Relaxed surfaces of ErSb (Fm-3m)

Miller indices refer to the conventional cell with roughly a = 6.1 Å. A slab's termination, or an adsorbate's site, needn't be the most stable one. Unless it was free, the lattice is the bulk crystal's, which may come from another functional.

A (100) slab (5 Er and 5 Sb atoms), relaxed in r2SCAN+rVV10:
10
Lattice="4.318 0 0 0 4.318 0 0 0 27.4932" pbc="T T F"
Sb 0 0 7.523
Er 2.159 2.159 7.757
Er 0 0 10.665
Sb 2.159 2.159 10.717
Sb 0 0 13.747
Er 2.159 2.159 13.747
Er 0 0 16.828
Sb 2.159 2.159 16.776
Er 2.159 2.159 19.736
Sb 0 0 19.97
